Relaxed surfaces of FePt2Ni6 (C2/m)

Miller indices refer to the conventional cell with roughly a = 4.4 Å, b = 7.7 Å, c = 6.3 Å, beta = 89.0°. A slab's termination, or an adsorbate's site, needn't be the most stable one. Unless it was free, the lattice is the bulk crystal's, which may come from another functional.

A (001) slab (2 Fe, 12 Ni and 4 Pt atoms, net moment 17.5 μB), relaxed in r2SCAN:
18
Lattice="4.432 0 0 2.2014 3.8466 0 0 0 24.6019" pbc="T T F"
Pt 2.947 2.561 7.107
Ni 2.945 0.004 7.162
Ni 5.167 1.293 7.162
Ni 2.172 1.261 9.165
Ni 4.46 2.588 9.165
Fe 2.204 3.842 9.159
Ni 1.481 0.011 11.209
Pt 3.696 1.268 11.21
Ni 5.888 2.567 11.209
Ni 2.907 0.065 13.393
Ni 5.133 1.356 13.393
Pt 2.893 2.654 13.392
Fe 4.385 0.081 15.443
Ni 2.129 1.334 15.437
Ni 4.418 2.661 15.437
Ni 1.443 0.072 17.44
Ni 5.854 2.63 17.44
Pt 3.643 1.361 17.495

A (001) slab with O added as an adsorbate (6 Fe, 36 Ni, 1 O and 12 Pt atoms, net moment 52.5 μB), relaxed in r2SCAN with the first 27 atoms held:
55
Lattice="6.6334 3.8466 0 -0.0292 7.6933 0 0 0 24.6019" pbc="T T F"
Ni 0.735 1.293 5.912
Pt 2.947 2.561 5.857
Ni 0.714 3.851 5.912
Ni 5.146 3.851 5.912
Ni 2.936 5.139 5.912
Pt 0.716 6.408 5.857
Pt 5.148 6.408 5.857
Ni 2.916 7.697 5.912
Ni 5.138 8.986 5.912
Ni 2.172 1.261 7.915
Ni 0.028 2.588 7.915
Ni 4.46 2.588 7.915
Fe 2.204 3.842 7.909
Ni 4.373 5.108 7.915
Ni 2.229 6.435 7.915
Fe -0.027 7.689 7.909
Fe 4.406 7.689 7.909
Ni 6.574 8.955 7.915
Ni 1.456 2.567 9.959
Ni 3.682 3.858 9.959
Pt 1.466 5.115 9.96
Pt 5.898 5.115 9.96
Ni 3.657 6.414 9.959
Ni 1.452 7.705 9.959
Ni 5.884 7.705 9.959
Pt 3.667 8.962 9.96
Ni 5.859 10.26 9.959
Ni 0.702 1.357 12.133
Pt 2.894 2.652 12.149
Ni 0.677 3.913 12.146
Ni 5.107 3.912 12.146
Ni 2.904 5.204 12.141
Pt 0.664 6.503 12.141
Pt 5.096 6.506 12.147
Ni 2.878 7.763 12.149
Ni 5.104 9.053 12.149
Ni 2.146 1.34 14.193
Ni 4.423 2.657 14.204
Fe 2.148 3.935 14.182
Fe 6.582 3.92 14.184
Ni 4.337 5.181 14.175
Ni 2.193 6.515 14.18
Ni 6.614 6.525 14.191
Fe 4.365 7.793 14.202
Ni 6.533 9.035 14.192
Ni 1.428 2.63 16.158
Ni 3.638 3.954 16.185
Pt 1.454 5.22 16.238
Pt 5.846 5.215 16.217
Ni 3.628 6.453 16.175
Ni 1.409 7.771 16.162
Ni 5.883 7.742 16.261
Pt 3.548 9.055 16.308
Ni 5.857 10.387 16.322
O 5.273 9.022 17.42
